Relaxed structures from a DFT study of an O vacancy near the interface of amorphous Hf0.5Zr0.5O2 on amorphous SiO2

They can include metastable forms and reference structures, such as a clean host or a free molecule. Learned potentials proposed many of the starting structures, and made any amorphous part.

A periodic cell (Hf20O149Si35Zr20, charge +2), relaxed in r2SCAN:
224
Lattice="11 0 0 0 11 0 0 0 24.4819" pbc="T T T"
Hf 7.974 7.443 0.012
O 7.246 3.787 0.185
Si 8.181 2.439 0.253
Zr 3.325 10.759 0.269
O 1.361 3.085 0.477
O 0.931 8.694 0.576
O 7.175 1.3 0.911
Hf 4.347 7.607 0.931
O 9.478 2.817 1.2
O 6.245 8.125 1.186
O 9.14 8.834 1.162
Zr 10.996 4.448 1.31
Hf 10.82 10.285 1.262
O 1.567 0.36 1.371
Zr 7.381 10.156 1.401
O 8.484 6.225 1.718
O 3.994 0.916 1.944
O 3.516 9.319 1.961
O 9.186 0.233 2.106
Zr 2.234 2.165 2.234
O 0.196 6.268 2.414
O 4.173 3.348 2.528
O 3.32 6.749 2.472
Hf 5.706 1.943 2.671
O 1.559 4.109 2.809
Zr 9.477 7.718 2.923
O 6.037 10.788 2.89
O 7.435 2.957 3.042
O 0.124 9.07 2.963
Hf 7.792 4.989 3.234
O 7.828 8.978 3.196
O 0.307 1.836 3.306
Hf 9.273 1.91 3.269
O 9.755 4.161 3.31
Hf 1.647 7.735 3.318
Zr 3.834 5.065 3.594
O 5.865 5.465 3.622
Zr 3.809 10.538 3.586
O 2.554 1.106 4.096
Zr 0.223 5.101 4.428
O 8.374 6.585 4.392
O 2.76 8.884 4.519
O 8.212 0.521 4.576
O 5.267 1.693 4.561
O 2.07 6.072 4.633
O 10.845 7.266 4.626
Zr 6.965 9.827 4.701
O 4.934 10.096 5.153
Hf 1.056 1.828 5.295
O 9.899 2.253 5.436
O 3.896 3.959 5.356
O 7.49 4.329 5.455
O 6.195 8.06 5.516
O 1.275 3.825 5.607
O 4.33 6.381 5.555
Zr 6.364 6.123 5.773
O 8.732 9.304 5.982
O 0.284 0.114 6.129
Hf 4.087 8.455 6.146
O 10.042 5.224 6.178
Zr 9.256 0.304 6.34
Hf 4.507 2.243 6.32
Zr 9.685 7.359 6.295
Hf 2.737 5.221 6.575
O 2.565 1.737 6.727
Zr 8.83 3.569 6.676
O 7.932 6.658 7.09
O 7.987 1.627 7.206
O 2.722 9.737 7.178
O 0.358 8.013 7.264
O 5.053 0.569 7.436
O 3.188 7.028 7.546
O 5.772 3.091 7.735
Zr 0.767 9.983 7.821
O 5.029 8.922 7.91
O 3.337 3.869 8.034
O 1.188 5.48 7.968
O 0.093 2.9 8.102
O 5.702 5.856 8.13
O 9.827 10.717 8.311
O 8.67 4.211 8.631
Zr 6.491 1.354 8.672
Zr 1.975 2.297 8.669
Hf 3.807 10.477 8.835
Hf 1.673 7.269 8.903
O 1.788 0.287 8.975
Hf 7.727 6.16 9.016
Zr 10.801 4.594 9.233
O 9.724 6.489 9.275
Hf 4.795 7.483 9.281
Hf 4.949 4.2 9.381
O 3.838 1.591 9.496
O 3.096 8.623 9.602
O 0.468 8.801 9.648
O 6.851 7.785 9.741
O 8.317 1.64 9.804
O 6.092 10.624 9.789
O 3.63 5.92 10.003
Zr 9.438 0.067 10.291
O 6.016 2.558 10.301
O 6.731 4.961 10.348
O 1.43 3.536 10.366
O 0.981 6.16 10.524
Hf 7.945 3.369 10.8
O 8.931 9.119 10.765
O 9.92 3.815 10.999
Zr 10.386 7.636 10.977
O 10.923 0.936 11.075
Zr 6.885 9.316 11.147
O 3.961 3.763 11.22
O 4.968 8.3 11.254
O 3.795 10.665 11.29
Hf 4.233 1.735 11.51
Hf 2.53 5.125 11.612
O 7.821 0.031 11.968
Hf 0.308 2.654 11.966
O 8.985 6.491 11.989
Si 4.125 9.36 12.176
O 2.388 1.888 12.429
O 7.957 2.584 12.579
O 0.449 7.769 12.63
O 5.638 1.411 12.822
Si 7.233 1.194 12.992
O 7.297 8.121 13.018
O 1.017 4.344 13.075
O 3.003 8.762 13.144
O 3.396 5.971 13.152
O 5.438 9.734 13.169
Si 8.437 6.983 13.407
O 0.302 1.88 13.805
Si 1.84 1.426 13.93
Si 6.193 8.64 14.146
O 1.966 10.862 14.123
Si 0.126 7.57 14.198
O 7.704 5.873 14.313
O 9.515 7.782 14.322
O 9.636 4.185 14.359
O 5.296 7.366 14.436
O 7.615 0.783 14.497
Si 0.231 4.556 14.545
Si 4.284 6.077 14.489
Si 2.354 9.372 14.513
O 5.051 4.655 14.69
O 0.466 6.124 14.797
O 2.779 2.175 14.984
O 1.024 8.627 15.011
Si 8.398 4.751 15.274
O 7.056 9.339 15.303
O 3.461 9.341 15.69
O 7.205 3.784 15.82
Si 7.684 10.803 15.761
O 0.676 3.807 15.892
O 3.479 6.338 15.881
Si 5.592 3.932 16.055
O 4.916 2.486 16.351
O 9.179 10.845 16.389
Si 3.377 2.011 16.484
O 9.127 5.413 16.55
O 6.711 0.277 16.946
O 3.102 0.519 17.006
O 0.279 1.379 16.98
Si 0.859 2.904 17.218
Si 3.382 9.953 17.2
O 5.103 4.855 17.309
Si 4.242 6.242 17.321
O 2.462 2.914 17.47
O 5.358 7.399 17.518
Si 9.993 0.581 17.597
O 4.747 9.883 17.996
Si 8.916 5.665 18.13
O 2.375 9.065 18.099
Si 6.208 10.445 18.225
O 7.651 6.586 18.346
O 9.139 1.72 18.411
O 0.105 3.46 18.539
O 3.158 6.497 18.491
O 7.084 9.113 18.549
O 10.207 6.409 18.727
Si 6.489 7.603 18.665
O 10.35 10.46 18.713
O 8.633 4.262 18.878
Si 9.662 3.062 19.177
Si 2.602 7.87 19.189
O 6.184 0.437 19.468
O 1.213 7.558 19.88
Si 10.695 7.121 20.081
O 5.939 7.251 20.151
Si 9.909 10.091 20.235
O 3.604 8.345 20.387
O 9.862 8.483 20.411
O 8.468 10.701 20.634
Si 7.09 0.523 20.778
O 9.744 2.88 20.8
O 7.303 2.086 21.04
Si 4.751 7.544 21.21
O 10.986 10.784 21.237
O 10.584 6.052 21.313
Si 8.471 2.875 21.802
O 4.088 6.196 21.823
O 6.237 10.939 22.01
O 7.891 4.338 22.17
O 5.396 8.469 22.4
O 1.079 1.786 22.625
Si 0.491 0.263 22.679
O 1.14 7.416 22.784
O 2.7 4.048 22.877
O 5.289 4.133 22.927
Si 10.798 6.452 22.872
Si 3.971 5.09 23.02
Si 6.089 9.769 23.07
O 1.775 10.215 23.061
O 8.736 2.13 23.237
Si 6.776 4.612 23.318
O 9.52 7.28 23.346
Si 2.115 2.674 23.525
O 6.761 6.168 23.653
Si 1.686 8.629 23.651
O 7.507 9.391 23.791
O 10.482 10.978 23.892
O 3.259 1.641 24.016
O 10.981 5.272 23.994
O 3.274 8.601 23.996
O 3.967 5.905 24.425
O 5.293 10.354 24.376

A periodic cell (Hf20O149Si35Zr20, charge +1, net moment 1 μB), relaxed in r2SCAN:
224
Lattice="11 0 0 0 11 0 0 0 24.4819" pbc="T T T"
Hf 7.979 7.438 0.033
O 7.254 3.784 0.172
Si 8.19 2.439 0.252
Zr 3.339 10.764 0.271
O 1.377 3.079 0.47
O 0.933 8.699 0.564
O 7.189 1.299 0.909
Hf 4.348 7.608 0.936
O 9.488 2.816 1.194
O 6.245 8.12 1.18
O 9.153 8.836 1.161
Zr 0.006 4.442 1.318
Hf 10.832 10.287 1.263
O 1.581 0.363 1.351
Zr 7.395 10.165 1.407
O 8.479 6.228 1.735
O 4.008 0.922 1.942
O 3.535 9.325 1.955
O 9.197 0.232 2.102
Zr 2.243 2.165 2.239
O 0.198 6.266 2.404
O 4.181 3.349 2.547
O 3.33 6.75 2.475
Hf 5.711 1.946 2.715
O 1.556 4.103 2.795
Zr 9.5 7.718 2.927
O 6.046 10.79 2.893
O 7.444 2.962 3.05
O 0.145 9.075 2.958
O 7.833 8.97 3.184
O 0.318 1.827 3.289
Hf 9.282 1.91 3.276
O 9.768 4.154 3.306
Hf 7.805 4.997 3.278
Hf 1.659 7.729 3.335
Zr 3.862 5.072 3.617
O 5.881 5.472 3.639
Zr 3.829 10.534 3.591
O 2.558 1.09 4.081
Zr 0.231 5.097 4.434
O 8.426 6.596 4.401
O 2.779 8.885 4.512
O 8.216 0.514 4.562
O 5.266 1.699 4.594
O 2.083 6.061 4.628
O 10.881 7.271 4.619
Zr 6.986 9.801 4.71
O 4.96 10.084 5.152
Hf 1.069 1.819 5.287
O 9.916 2.249 5.42
O 3.923 3.962 5.363
O 7.514 4.346 5.471
O 6.213 8.037 5.528
O 1.291 3.819 5.595
O 4.331 6.384 5.559
Zr 6.36 6.106 5.848
O 8.754 9.288 5.952
O 0.298 0.098 6.09
O 10.061 5.227 6.171
Hf 4.104 8.459 6.164
Zr 9.262 0.302 6.331
Zr 9.699 7.347 6.289
Hf 4.529 2.257 6.384
Hf 2.749 5.218 6.581
O 2.566 1.736 6.721
Zr 8.846 3.546 6.708
O 7.952 6.675 7.107
O 8.021 1.64 7.189
O 0.382 7.989 7.248
O 2.742 9.743 7.153
O 5.05 0.571 7.455
O 3.193 7.024 7.548
O 5.825 3.064 7.775
Zr 0.798 9.964 7.776
O 5.038 8.919 7.918
O 3.369 3.848 8.006
O 1.204 5.456 7.972
O 0.054 2.912 8.082
O 5.719 5.861 8.105
O 9.873 10.699 8.26
O 8.681 4.241 8.63
Zr 6.532 1.261 8.734
Zr 1.948 2.293 8.66
Hf 1.673 7.256 8.902
Hf 3.801 10.497 8.866
O 1.756 0.287 8.959
Hf 7.737 6.182 9.034
Zr 10.793 4.598 9.245
O 9.74 6.503 9.275
Hf 4.791 7.492 9.301
Hf 4.965 4.166 9.39
O 3.764 1.624 9.504
O 3.084 8.624 9.587
O 0.47 8.791 9.627
O 6.857 7.816 9.725
O 8.36 1.695 9.799
O 5.755 10.71 9.886
O 3.645 5.908 10.002
Zr 9.425 0.018 10.211
O 6.011 2.526 10.324
O 6.721 4.959 10.33
O 1.416 3.526 10.357
O 0.996 6.145 10.519
Hf 7.942 3.366 10.81
O 8.996 9.124 10.872
O 9.915 3.835 11.014
Zr 10.402 7.644 10.985
O 10.857 0.952 11.104
Zr 6.898 9.403 11.083
O 3.96 3.747 11.22
O 4.949 8.344 11.249
O 3.643 10.676 11.383
Hf 4.223 1.702 11.507
Hf 2.534 5.108 11.608
O 7.77 0.083 11.969
Hf 0.293 2.642 11.965
O 8.977 6.481 11.958
Si 4.101 9.371 12.2
O 2.376 1.917 12.439
O 7.916 2.629 12.609
O 0.488 7.72 12.633
O 5.603 1.436 12.863
Si 7.202 1.229 13.006
O 7.289 8.144 12.972
O 1.016 4.358 13.084
O 3.407 5.969 13.14
O 3.008 8.73 13.187
O 5.403 9.762 13.195
Si 8.424 7.003 13.362
O 0.302 1.889 13.824
Si 1.839 1.434 13.93
Si 6.198 8.657 14.109
O 1.979 10.869 14.131
Si 0.124 7.565 14.192
O 7.702 5.893 14.286
O 9.512 7.791 14.278
O 9.633 4.198 14.368
O 5.313 7.375 14.427
O 7.608 0.814 14.509
Si 0.231 4.564 14.544
Si 4.293 6.095 14.473
Si 2.342 9.373 14.526
O 5.053 4.67 14.689
O 0.452 6.132 14.829
O 2.778 2.176 14.994
O 0.995 8.643 15.01
Si 8.392 4.782 15.258
O 7.071 9.343 15.274
O 3.428 9.34 15.725
Si 7.678 10.807 15.747
O 7.207 3.812 15.82
O 0.67 3.813 15.898
O 3.489 6.36 15.869
Si 5.593 3.95 16.05
O 4.923 2.503 16.354
O 9.17 10.848 16.389
Si 3.385 2.024 16.486
O 9.103 5.46 16.54
O 6.695 0.263 16.935
O 3.131 0.537 17.033
O 0.284 1.376 16.98
Si 0.863 2.904 17.214
Si 3.375 9.966 17.222
O 5.096 4.868 17.308
Si 4.254 6.265 17.305
O 2.464 2.923 17.473
O 5.393 7.401 17.497
Si 9.994 0.579 17.589
O 4.743 9.865 18.016
Si 8.919 5.67 18.126
O 2.357 9.104 18.138
Si 6.206 10.439 18.221
O 9.141 1.715 18.408
O 7.666 6.588 18.401
O 0.112 3.453 18.541
O 3.179 6.539 18.48
O 7.093 9.117 18.551
O 10.219 6.397 18.728
Si 6.495 7.608 18.668
O 10.354 10.457 18.705
O 8.639 4.255 18.854
Si 9.665 3.059 19.169
Si 2.603 7.89 19.202
O 6.191 0.438 19.461
O 1.22 7.537 19.886
Si 10.7 7.112 20.084
O 5.919 7.264 20.145
Si 9.917 10.089 20.228
O 3.593 8.36 20.411
O 9.873 8.48 20.403
O 8.475 10.697 20.625
Si 7.097 0.516 20.772
O 9.744 2.882 20.792
O 7.308 2.079 21.038
Si 4.745 7.551 21.218
O 10.991 10.786 21.23
O 10.582 6.05 21.319
Si 8.475 2.872 21.799
O 4.085 6.197 21.82
O 6.248 10.925 22.001
O 7.891 4.336 22.157
O 5.404 8.465 22.406
O 1.088 1.785 22.617
Si 0.5 0.261 22.675
O 1.142 7.417 22.78
O 2.708 4.045 22.869
O 5.295 4.139 22.918
Si 10.801 6.45 22.88
Si 3.975 5.091 23.019
O 1.784 10.213 23.046
Si 6.102 9.764 23.075
O 8.745 2.131 23.232
Si 6.784 4.614 23.312
O 9.521 7.274 23.355
Si 2.126 2.67 23.52
O 6.774 6.169 23.645
Si 1.693 8.632 23.645
O 7.518 9.387 23.794
O 10.491 10.977 23.886
O 3.276 1.635 23.99
O 10.993 5.267 23.992
O 3.28 8.601 23.993
O 3.97 5.904 24.421
O 5.306 10.359 24.372

A periodic cell (Hf20O149Si35Zr20), relaxed in r2SCAN:
224
Lattice="11 0 0 0 11 0 0 0 24.4819" pbc="T T T"
O 7.267 3.869 0.127
Hf 8.02 7.468 0.127
Si 8.166 2.506 0.23
Zr 3.35 10.792 0.275
O 1.447 3.134 0.453
O 0.96 8.722 0.536
O 7.167 1.389 0.943
Hf 4.333 7.616 0.968
O 9.488 2.897 1.124
O 6.218 8.091 1.172
O 9.158 8.898 1.229
Hf 10.846 10.309 1.218
O 1.598 0.396 1.298
Zr 0.083 4.509 1.314
Zr 7.384 10.237 1.438
O 8.502 6.373 1.844
O 4.012 0.95 1.929
O 9.236 0.308 1.97
O 3.468 9.321 1.976
Zr 2.296 2.2 2.206
O 0.404 6.25 2.35
O 3.366 6.759 2.525
O 4.236 3.362 2.563
Hf 5.743 1.969 2.774
O 1.675 4.112 2.848
O 5.934 10.832 2.915
O 7.445 3.067 3.005
O 0.167 9.153 2.965
O 0.347 1.898 3.169
Hf 9.286 1.993 3.153
O 9.812 4.247 3.235
Zr 9.366 8.033 3.165
O 7.694 9.113 3.152
Hf 7.838 5.074 3.274
Hf 1.636 7.748 3.309
Zr 3.805 10.534 3.596
Zr 3.871 5.074 3.651
O 5.899 5.501 3.671
O 2.581 1.132 4.057
O 8.168 0.649 4.286
Zr 0.296 5.129 4.394
O 8.332 6.635 4.493
O 10.905 7.23 4.559
O 2.754 8.869 4.583
O 5.299 1.725 4.667
O 2.133 6.08 4.688
Zr 6.844 9.947 4.803
Hf 1.022 1.855 5.168
O 9.923 2.295 5.276
O 9.031 9.089 5.341
O 4.824 10.161 5.265
O 3.858 3.92 5.374
O 7.564 4.372 5.492
O 1.274 3.836 5.633
O 4.392 6.326 5.642
O 6.16 8.103 5.561
O 0.264 0.04 5.702
Zr 6.44 6.143 5.812
Zr 9.103 0.281 6.073
O 10.104 5.282 6.118
Hf 4.127 8.407 6.188
Zr 9.676 7.375 6.251
Hf 4.412 2.22 6.39
Zr 8.985 3.582 6.645
Hf 2.726 5.196 6.613
O 2.417 1.635 6.724
O 8.16 1.727 7.145
O 7.968 6.718 7.176
O 0.393 8.01 7.215
Zr 0.776 10.031 7.326
O 2.757 9.737 7.396
O 4.906 0.554 7.566
O 3.147 7.027 7.55
O 5.828 2.955 7.683
O 9.7 10.332 7.843
O 10.983 3.038 8.021
O 3.363 3.729 7.997
O 5.065 8.769 7.977
O 1.213 5.493 8.051
O 5.751 5.766 8.174
Zr 6.671 1.108 8.413
Zr 1.801 2.236 8.616
O 8.709 4.177 8.608
O 0.847 0.449 8.775
Hf 1.627 7.387 8.856
Hf 3.986 10.326 9.004
Hf 7.739 6.031 9.062
Hf 5.022 4.051 9.334
Zr 10.78 4.621 9.283
O 9.727 6.468 9.368
Hf 4.848 7.372 9.403
O 3.349 1.272 9.568
O 0.387 8.919 9.646
O 3.134 8.503 9.722
O 6.026 10.474 9.708
O 8.405 1.228 9.753
Zr 10.013 10.832 9.817
O 6.884 7.614 9.877
O 3.749 5.787 10.025
O 5.925 2.247 10.152
O 6.79 4.671 10.317
O 1.345 3.53 10.365
O 1.051 6.256 10.558
Hf 7.943 2.998 10.697
O 9.015 9.267 10.751
O 9.818 3.723 11.006
Zr 10.389 7.674 11.002
O 3.925 3.628 11.111
Zr 6.997 9.365 11.109
O 10.827 0.909 11.216
O 5.054 8.292 11.372
O 3.829 10.568 11.356
Hf 4.154 1.649 11.484
Hf 2.549 5.068 11.552
Hf 0.24 2.621 11.995
O 8.959 6.621 12.04
O 7.367 10.927 12.241
Si 4.137 9.285 12.288
O 2.338 1.864 12.433
O 7.81 2.486 12.557
O 0.364 7.883 12.686
O 5.405 1.548 12.982
Si 6.98 1.211 13.136
O 1.008 4.35 13.066
O 3.446 5.898 13.11
O 7.252 8.203 13.102
O 2.919 8.68 13.155
Si 8.391 7.062 13.463
O 5.22 9.738 13.451
Si 1.824 1.415 13.941
O 0.296 1.901 13.872
O 1.961 10.847 14.129
Si 0.065 7.614 14.243
Si 6.137 8.67 14.244
O 7.705 5.893 14.336
O 9.629 4.174 14.367
O 9.463 7.822 14.423
Si 0.228 4.568 14.523
Si 4.293 6.042 14.472
O 5.32 7.318 14.5
Si 2.317 9.346 14.519
O 7.405 0.924 14.668
O 5.058 4.622 14.7
O 0.424 6.145 14.77
O 2.782 2.158 14.989
O 0.982 8.641 15.075
Si 8.404 4.766 15.279
O 7.001 9.392 15.404
O 3.417 9.311 15.705
Si 7.62 10.863 15.844
O 7.215 3.808 15.857
O 0.697 3.858 15.891
O 3.457 6.294 15.857
Si 5.596 3.919 16.066
O 4.931 2.467 16.368
O 9.165 10.909 16.354
Si 3.385 2.003 16.48
O 9.155 5.416 16.555
O 3.103 0.517 17.02
O 0.287 1.412 16.96
O 6.769 0.304 17.135
Si 0.875 2.933 17.2
Si 3.365 9.946 17.196
O 5.075 4.838 17.317
Si 4.212 6.224 17.301
O 2.477 2.921 17.462
O 5.331 7.376 17.525
Si 9.993 0.618 17.565
O 4.746 9.856 17.959
Si 8.925 5.679 18.128
O 2.353 9.082 18.113
O 7.625 6.555 18.314
Si 6.183 10.405 18.322
O 9.159 1.756 18.397
O 0.132 3.483 18.534
O 3.121 6.498 18.465
O 7.056 9.067 18.613
O 10.187 6.46 18.737
Si 6.461 7.557 18.674
O 10.346 10.484 18.672
O 8.664 4.283 18.893
Si 9.692 3.082 19.179
Si 2.597 7.874 19.184
O 6.07 0.316 19.623
O 1.218 7.558 19.892
Si 10.689 7.159 20.097
O 5.923 7.184 20.157
Si 9.928 10.143 20.209
O 3.627 8.365 20.349
O 9.881 8.538 20.405
O 8.48 10.745 20.597
Si 7.101 0.547 20.824
O 9.773 2.889 20.797
O 7.325 2.128 20.94
Si 4.763 7.591 21.213
O 0.022 10.848 21.179
O 10.552 6.107 21.331
Si 8.47 2.901 21.77
O 4.064 6.285 21.863
O 7.917 4.378 22.106
O 6.371 0.058 22.163
O 5.439 8.588 22.318
Si 0.537 0.285 22.641
O 1.122 1.814 22.603
O 2.75 4.069 22.838
O 1.165 7.442 22.759
O 5.335 4.226 22.86
Si 10.806 6.5 22.895
Si 3.994 5.135 23.023
O 1.815 10.229 23.001
Si 6.142 9.807 23.122
O 8.673 2.14 23.201
Si 6.822 4.701 23.265
O 9.557 7.338 23.412
Si 2.17 2.695 23.5
O 6.843 6.254 23.593
Si 1.726 8.655 23.623
O 10.514 10.986 23.827
O 3.317 1.649 23.948
O 7.539 9.401 23.853
O 0.014 5.291 23.97
O 3.312 8.62 23.978
O 3.984 5.905 24.445
O 5.328 10.364 24.424

A periodic cell (Hf20O149Si35Zr20, charge -1, net moment 1 μB), relaxed in r2SCAN:
224
Lattice="11 0 0 0 11 0 0 0 24.4819" pbc="T T T"
O 7.255 3.775 0.131
Hf 7.989 7.424 0.078
Si 8.19 2.429 0.238
Zr 3.336 10.757 0.269
O 1.41 3.073 0.455
O 0.931 8.693 0.546
O 7.196 1.286 0.883
Hf 4.339 7.594 0.936
O 9.489 2.81 1.165
O 6.232 8.098 1.167
O 9.147 8.85 1.175
O 1.575 0.358 1.321
Zr 0.012 4.443 1.321
Hf 10.825 10.268 1.274
Zr 7.405 10.172 1.425
O 8.439 6.215 1.733
O 3.993 0.913 1.93
O 3.54 9.309 1.929
O 9.204 0.239 2.093
Zr 2.229 2.15 2.248
O 0.219 6.248 2.337
O 3.33 6.719 2.455
O 4.162 3.322 2.56
Hf 5.697 1.934 2.756
O 1.544 4.072 2.784
O 6.014 10.795 2.888
O 7.431 2.96 3.017
Zr 9.503 7.744 2.994
O 0.178 9.08 2.966
O 7.801 8.998 3.188
O 0.316 1.812 3.278
Hf 9.273 1.923 3.275
O 9.76 4.152 3.269
Hf 7.786 5.001 3.263
Hf 1.649 7.667 3.326
Zr 3.867 5.051 3.635
O 5.863 5.472 3.611
Zr 3.807 10.504 3.585
O 2.55 1.063 4.072
Zr 0.221 5.059 4.447
O 8.38 6.546 4.419
O 8.191 0.555 4.516
O 2.792 8.84 4.481
O 5.283 1.712 4.63
O 2.116 6 4.612
O 10.962 7.163 4.569
Zr 6.952 9.824 4.726
O 4.924 10.101 5.16
Hf 1.065 1.805 5.282
O 9.912 2.282 5.396
O 3.93 3.943 5.373
O 7.455 4.326 5.475
O 6.178 8.034 5.483
O 1.3 3.8 5.615
O 4.332 6.363 5.575
Zr 6.362 6.097 5.867
O 0.262 0.088 6.014
O 8.594 9.399 6.031
O 10.03 5.207 6.128
Zr 9.605 7.441 6.117
Hf 4.101 8.44 6.16
Zr 9.206 0.359 6.323
Hf 4.55 2.261 6.441
Hf 2.744 5.203 6.585
O 2.56 1.721 6.719
Zr 8.83 3.578 6.704
O 7.94 6.697 7.099
O 2.728 9.75 7.113
O 7.994 1.683 7.172
O 0.319 8.025 7.183
O 5.047 0.564 7.483
O 3.147 7.029 7.529
Zr 0.768 9.974 7.695
O 5.83 3.072 7.807
O 5.013 8.909 7.916
O 3.36 3.836 8.005
O 1.175 5.458 7.96
O 0.026 2.918 8.089
O 5.704 5.872 8.096
O 9.904 10.75 8.196
Zr 1.918 2.295 8.646
O 8.684 4.276 8.621
Zr 6.564 1.162 8.818
Hf 1.597 7.287 8.84
Hf 3.749 10.506 8.834
O 1.71 0.286 8.931
Hf 7.726 6.2 9.021
Zr 10.768 4.613 9.255
Hf 4.758 7.499 9.324
Hf 4.978 4.145 9.395
O 9.718 6.5 9.35
O 3.701 1.619 9.507
O 3.036 8.621 9.561
O 0.414 8.816 9.59
O 6.818 7.804 9.744
O 8.396 1.757 9.778
O 3.678 5.882 10.01
O 5.599 10.739 9.954
Zr 9.394 10.988 10.108
O 6.718 4.948 10.312
O 5.996 2.491 10.356
O 1.393 3.535 10.356
O 1.015 6.183 10.504
Hf 7.935 3.359 10.816
O 8.992 9.142 10.903
O 9.901 3.87 11.037
Zr 10.388 7.677 10.99
Zr 6.896 9.479 11.021
O 10.704 0.977 11.211
O 3.938 3.721 11.219
O 4.9 8.368 11.262
Hf 4.207 1.67 11.496
O 3.54 10.683 11.465
Hf 2.531 5.104 11.577
O 7.681 0.105 12.031
Hf 0.269 2.64 11.959
O 8.988 6.508 12.006
Si 4.06 9.376 12.228
O 2.349 1.922 12.44
O 7.858 2.667 12.638
O 0.464 7.759 12.657
O 5.541 1.474 12.919
Si 7.143 1.267 13.036
O 7.27 8.177 12.983
O 1.006 4.386 13.085
O 3.407 5.967 13.126
O 2.972 8.714 13.222
O 5.327 9.781 13.254
Si 8.405 7.049 13.382
Si 1.821 1.447 13.928
O 0.298 1.941 13.861
Si 6.172 8.683 14.104
Si 0.093 7.587 14.207
O 1.932 10.88 14.161
O 7.691 5.926 14.308
O 9.486 7.828 14.321
O 9.619 4.204 14.381
O 5.308 7.383 14.441
Si 0.22 4.577 14.53
Si 4.284 6.11 14.455
Si 2.305 9.382 14.539
O 7.558 0.879 14.556
O 5.044 4.684 14.693
O 0.414 6.147 14.838
O 2.781 2.167 14.999
O 0.968 8.65 15.05
Si 8.383 4.804 15.256
O 7.038 9.376 15.283
O 3.391 9.357 15.744
O 7.198 3.839 15.836
Si 7.65 10.833 15.752
O 0.666 3.844 15.9
O 3.477 6.369 15.859
Si 5.585 3.965 16.047
O 4.924 2.515 16.362
O 9.154 10.861 16.381
Si 3.386 2.035 16.485
O 9.096 5.472 16.547
O 6.699 0.275 16.977
O 0.281 1.389 16.971
O 3.147 0.559 17.072
Si 0.86 2.92 17.197
Si 3.361 9.982 17.233
O 5.074 4.874 17.311
Si 4.247 6.28 17.287
O 2.46 2.937 17.468
O 5.407 7.396 17.478
Si 9.988 0.59 17.571
O 4.739 9.842 18.008
Si 8.923 5.676 18.128
O 2.339 9.14 18.165
Si 6.193 10.43 18.237
O 9.138 1.727 18.393
O 7.671 6.59 18.424
O 0.114 3.457 18.535
O 3.179 6.575 18.466
O 7.086 9.112 18.563
O 10.225 6.405 18.724
Si 6.489 7.603 18.666
O 10.355 10.472 18.692
O 8.645 4.262 18.859
Si 9.669 3.062 19.163
Si 2.597 7.911 19.207
O 6.149 0.409 19.493
O 1.22 7.536 19.888
Si 10.696 7.118 20.086
O 5.894 7.252 20.13
Si 9.918 10.102 20.215
O 3.587 8.377 20.415
O 9.873 8.493 20.384
O 8.469 10.702 20.596
Si 7.092 0.516 20.778
O 9.753 2.873 20.781
O 7.315 2.084 21.003
Si 4.738 7.559 21.219
O 10.984 10.797 21.22
O 10.563 6.059 21.314
Si 8.479 2.869 21.786
O 4.07 6.205 21.808
O 6.278 10.94 22.031
O 7.904 4.337 22.126
O 5.417 8.481 22.38
O 1.086 1.777 22.608
Si 0.498 0.253 22.677
O 2.725 4.026 22.838
O 1.136 7.407 22.766
O 5.313 4.153 22.869
Si 10.791 6.442 22.886
Si 3.98 5.084 23
O 1.778 10.197 23.02
Si 6.115 9.762 23.09
O 8.738 2.118 23.208
Si 6.799 4.624 23.286
O 9.522 7.275 23.366
Si 2.141 2.654 23.509
O 6.797 6.178 23.613
Si 1.692 8.622 23.633
O 7.523 9.378 23.805
O 3.295 1.606 23.929
O 10.489 10.963 23.88
O 10.992 5.237 23.959
O 3.279 8.582 23.97
O 3.978 5.887 24.402
O 5.299 10.349 24.367
